Relaxed crystal structures

Rh2WO6 (P42/mnm), relaxed in r2SCAN:
{"group": "P4_2/mnm", "cell": {"a": 4.621, "c": 9.093}, "sites": [["Rh", "4e", 0, 0, 0.3318], ["W", "2a", 0, 0, 0], ["O", "4f", 0.2999, 0.2999, 0], ["O", "8j", 0.3041, 0.3041, 0.3439]]}

Rh16W7SeO48 (Fmmm), relaxed in r2SCAN:
{"group": "Fmmm", "cell": {"a": 13.014, "b": 13.026, "c": 18.215}, "sites": [["Rh", "8i", 0, 0, 0.1653], ["Rh", "8i", 0, 0, 0.3344], ["Rh", "16j", 0.25, 0.25, 0.1659], ["Rh", "16m", 0, 0.2479, 0.4158], ["Rh", "16n", 0.248, 0, 0.4171], ["W", "4a", 0, 0, 0], ["W", "8c", 0, 0.25, 0.25], ["W", "8d", 0.25, 0, 0.25], ["W", "8e", 0.25, 0.25, 0], ["Se", "4b", 0, 0, 0.5], ["O", "8h", 0, 0.151, 0], ["O", "8h", 0, 0.3533, 0], ["O", "16l", 0.1502, 0.25, 0.25], ["O", "16m", 0, 0.1518, 0.3279], ["O", "16m", 0, 0.1525, 0.1713], ["O", "16n", 0.0933, 0, 0.4208], ["O", "16n", 0.0989, 0, 0.078], ["O", "16n", 0.0997, 0, 0.2492], ["O", "16o", 0.2494, 0.4002, 0], ["O", "32p", 0.1522, 0.2499, 0.4219], ["O", "32p", 0.2488, 0.0976, 0.3284]]}

Rh16HfW7O48 (Fmmm), relaxed in r2SCAN:
{"group": "Fmmm", "cell": {"a": 13.072, "b": 13.092, "c": 18.244}, "sites": [["Rh", "8i", 0, 0, 0.1674], ["Rh", "8i", 0, 0, 0.3341], ["Rh", "16j", 0.25, 0.25, 0.166], ["Rh", "16m", 0, 0.2483, 0.416], ["Rh", "16n", 0.249, 0, 0.0851], ["Hf", "4a", 0, 0, 0], ["W", "4b", 0, 0, 0.5], ["W", "8c", 0, 0.25, 0.25], ["W", "8d", 0.25, 0, 0.25], ["W", "8e", 0.25, 0.25, 0], ["O", "8h", 0, 0.1581, 0], ["O", "8h", 0, 0.351, 0], ["O", "16l", 0.1502, 0.25, 0.25], ["O", "16m", 0, 0.1515, 0.3269], ["O", "16m", 0, 0.1525, 0.1718], ["O", "16n", 0.0978, 0, 0.4221], ["O", "16n", 0.1007, 0, 0.0855], ["O", "16n", 0.101, 0, 0.2508], ["O", "16o", 0.247, 0.0996, 0], ["O", "32p", 0.1523, 0.2483, 0.422], ["O", "32p", 0.2497, 0.0981, 0.3278]]}

Rh16W7SbO48 (Fmmm), no spin, relaxed in r2SCAN:
{"group": "Fmmm", "cell": {"a": 13.039, "b": 13.055, "c": 18.27}, "sites": [["Rh", "8i", 0, 0, 0.1682], ["Rh", "8i", 0, 0, 0.335], ["Rh", "16j", 0.25, 0.25, 0.166], ["Rh", "16m", 0, 0.2498, 0.4156], ["Rh", "16n", 0.2487, 0, 0.0841], ["Sb", "4a", 0, 0, 0], ["W", "4b", 0, 0, 0.5], ["W", "8c", 0, 0.25, 0.25], ["W", "8d", 0.25, 0, 0.25], ["W", "8e", 0.25, 0.25, 0], ["O", "8h", 0, 0.1535, 0], ["O", "8h", 0, 0.3497, 0], ["O", "16l", 0.1503, 0.25, 0.25], ["O", "16m", 0, 0.152, 0.3279], ["O", "16m", 0, 0.1521, 0.1723], ["O", "16n", 0.0985, 0, 0.4224], ["O", "16n", 0.0967, 0, 0.0837], ["O", "16n", 0.1004, 0, 0.2518], ["O", "16o", 0.2474, 0.0997, 0], ["O", "32p", 0.1524, 0.2488, 0.4219], ["O", "32p", 0.251, 0.0978, 0.3281]]}

Rh16W7O44(ClO4) (Fmmm), relaxed in r2SCAN:
{"group": "Fmmm", "cell": {"a": 13.017, "b": 13.18, "c": 18.189}, "sites": [["Rh", "8i", 0, 0, 0.1663], ["Rh", "8i", 0, 0, 0.3343], ["Rh", "16j", 0.25, 0.25, 0.1662], ["Rh", "16m", 0, 0.2452, 0.0839], ["Rh", "16n", 0.2458, 0, 0.4167], ["W", "4a", 0, 0, 0], ["W", "8c", 0, 0.25, 0.25], ["W", "8d", 0.25, 0, 0.25], ["W", "8e", 0.25, 0.25, 0], ["Cl", "4b", 0, 0, 0.5], ["O", "8h", 0, 0.1463, 0], ["O", "8h", 0, 0.3284, 0], ["O", "16l", 0.1501, 0.25, 0.25], ["O", "16m", 0, 0.1503, 0.1744], ["O", "16m", 0, 0.1536, 0.3297], ["O", "16n", 0.0952, 0, 0.4183], ["O", "16n", 0.099, 0, 0.0782], ["O", "16n", 0.1004, 0, 0.2498], ["O", "16o", 0.2452, 0.3995, 0], ["O", "32p", 0.1527, 0.2458, 0.0785], ["O", "32p", 0.249, 0.0978, 0.3282]]}

Rh16W7PO48 (Fmmm), no spin, relaxed in r2SCAN:
{"group": "Fmmm", "cell": {"a": 12.973, "b": 13.001, "c": 18.12}, "sites": [["Rh", "8i", 0, 0, 0.1653], ["Rh", "8i", 0, 0, 0.3374], ["Rh", "16j", 0.25, 0.25, 0.1657], ["Rh", "16m", 0, 0.2543, 0.0834], ["Rh", "16n", 0.2454, 0, 0.4177], ["W", "4a", 0, 0, 0], ["W", "8c", 0, 0.25, 0.25], ["W", "8d", 0.25, 0, 0.25], ["W", "8e", 0.25, 0.25, 0], ["P", "4b", 0, 0, 0.5], ["O", "8h", 0, 0.1513, 0], ["O", "8h", 0, 0.3602, 0], ["O", "16l", 0.1502, 0.25, 0.25], ["O", "16m", 0, 0.153, 0.1707], ["O", "16m", 0, 0.1511, 0.3284], ["O", "16n", 0.0882, 0, 0.4288], ["O", "16n", 0.1003, 0, 0.078], ["O", "16n", 0.0993, 0, 0.2501], ["O", "16o", 0.2492, 0.3997, 0], ["O", "32p", 0.1518, 0.2508, 0.0782], ["O", "32p", 0.2481, 0.0977, 0.3288]]}

Rh16NbW7O48 (Fmmm), relaxed in r2SCAN:
{"group": "Fmmm", "cell": {"a": 13.075, "b": 13.08, "c": 18.194}, "sites": [["Rh", "8i", 0, 0, 0.166], ["Rh", "8i", 0, 0, 0.3339], ["Rh", "16j", 0.25, 0.25, 0.1659], ["Rh", "16m", 0, 0.2492, 0.4159], ["Rh", "16n", 0.2497, 0, 0.0845], ["Nb", "4a", 0, 0, 0], ["W", "4b", 0, 0, 0.5], ["W", "8c", 0, 0.25, 0.25], ["W", "8d", 0.25, 0, 0.25], ["W", "8e", 0.25, 0.25, 0], ["O", "8h", 0, 0.1543, 0], ["O", "8h", 0, 0.3505, 0], ["O", "16l", 0.15, 0.25, 0.25], ["O", "16m", 0, 0.1522, 0.1717], ["O", "16m", 0, 0.1516, 0.3274], ["O", "16n", 0.0977, 0, 0.4219], ["O", "16n", 0.0995, 0, 0.0811], ["O", "16n", 0.1005, 0, 0.2502], ["O", "16o", 0.249, 0.1, 0], ["O", "32p", 0.1521, 0.2492, 0.4219], ["O", "32p", 0.2499, 0.0982, 0.328]]}

Rh16W7TeO48 (Fmmm), relaxed in r2SCAN:
{"group": "Fmmm", "cell": {"a": 13.045, "b": 13.049, "c": 18.263}, "sites": [["Rh", "8i", 0, 0, 0.165], ["Rh", "8i", 0, 0, 0.332], ["Rh", "16j", 0.25, 0.25, 0.1659], ["Rh", "16m", 0, 0.2497, 0.4154], ["Rh", "16n", 0.2496, 0, 0.4164], ["W", "4a", 0, 0, 0], ["W", "8c", 0, 0.25, 0.25], ["W", "8d", 0.25, 0, 0.25], ["W", "8e", 0.25, 0.25, 0], ["Te", "4b", 0, 0, 0.5], ["O", "8h", 0, 0.1507, 0], ["O", "8h", 0, 0.3502, 0], ["O", "16l", 0.1501, 0.25, 0.25], ["O", "16m", 0, 0.1523, 0.1715], ["O", "16m", 0, 0.1521, 0.3274], ["O", "16n", 0.0955, 0, 0.4185], ["O", "16n", 0.0984, 0, 0.0776], ["O", "16n", 0.1001, 0, 0.2485], ["O", "16o", 0.2488, 0.4002, 0], ["O", "32p", 0.1523, 0.2496, 0.0781], ["O", "32p", 0.249, 0.0976, 0.3282]]}

Rh16W7O42(SO6) (Fmmm), relaxed in r2SCAN:
{"group": "Fmmm", "cell": {"a": 12.99, "b": 13.003, "c": 18.122}, "sites": [["Rh", "8i", 0, 0, 0.1656], ["Rh", "8i", 0, 0, 0.3375], ["Rh", "16j", 0.25, 0.25, 0.1657], ["Rh", "16m", 0, 0.2457, 0.4162], ["Rh", "16n", 0.2474, 0, 0.4179], ["W", "4a", 0, 0, 0], ["W", "8c", 0, 0.25, 0.25], ["W", "8d", 0.25, 0, 0.25], ["W", "8e", 0.25, 0.25, 0], ["S", "4b", 0, 0, 0.5], ["O", "8h", 0, 0.1514, 0], ["O", "8h", 0, 0.362, 0], ["O", "16l", 0.15, 0.25, 0.25], ["O", "16m", 0, 0.1512, 0.3281], ["O", "16m", 0, 0.153, 0.1704], ["O", "16n", 0.0877, 0, 0.4296], ["O", "16n", 0.0991, 0, 0.2505], ["O", "16n", 0.0998, 0, 0.0783], ["O", "16o", 0.2486, 0.1003, 0], ["O", "32p", 0.1518, 0.2484, 0.4219], ["O", "32p", 0.2486, 0.0976, 0.3288]]}

Rh16W7MoO48 (Fmmm), relaxed in r2SCAN:
{"group": "Fmmm", "cell": {"a": 13.06, "b": 13.069, "c": 18.18}, "sites": [["Rh", "8i", 0, 0, 0.1661], ["Rh", "8i", 0, 0, 0.3347], ["Rh", "16j", 0.25, 0.25, 0.1659], ["Rh", "16m", 0, 0.2499, 0.416], ["Rh", "16n", 0.2495, 0, 0.4158], ["W", "4a", 0, 0, 0], ["W", "8c", 0, 0.25, 0.25], ["W", "8d", 0.25, 0, 0.25], ["W", "8e", 0.25, 0.25, 0], ["Mo", "4b", 0, 0, 0.5], ["O", "8h", 0, 0.1497, 0], ["O", "8h", 0, 0.349, 0], ["O", "16l", 0.15, 0.25, 0.25], ["O", "16m", 0, 0.152, 0.1721], ["O", "16m", 0, 0.1521, 0.3283], ["O", "16n", 0.098, 0, 0.0781], ["O", "16n", 0.0983, 0, 0.422], ["O", "16n", 0.1, 0, 0.2503], ["O", "16o", 0.2498, 0.4, 0], ["O", "32p", 0.1521, 0.2499, 0.0781], ["O", "32p", 0.2499, 0.098, 0.1719]]}

Rh16TaW7O48 (Fmmm), relaxed in r2SCAN:
{"group": "Fmmm", "cell": {"a": 13.072, "b": 13.074, "c": 18.202}, "sites": [["Rh", "8i", 0, 0, 0.1664], ["Rh", "8i", 0, 0, 0.3341], ["Rh", "16j", 0.25, 0.25, 0.1659], ["Rh", "16m", 0, 0.2493, 0.4159], ["Rh", "16n", 0.2497, 0, 0.0845], ["Ta", "4a", 0, 0, 0], ["W", "4b", 0, 0, 0.5], ["W", "8c", 0, 0.25, 0.25], ["W", "8d", 0.25, 0, 0.25], ["W", "8e", 0.25, 0.25, 0], ["O", "8h", 0, 0.1536, 0], ["O", "8h", 0, 0.3503, 0], ["O", "16l", 0.1501, 0.25, 0.25], ["O", "16m", 0, 0.1521, 0.1718], ["O", "16m", 0, 0.1517, 0.3276], ["O", "16n", 0.0977, 0, 0.422], ["O", "16n", 0.0991, 0, 0.0813], ["O", "16n", 0.1005, 0, 0.2504], ["O", "16o", 0.2489, 0.0999, 0], ["O", "32p", 0.1521, 0.2492, 0.4219], ["O", "32p", 0.25, 0.0981, 0.172]]}
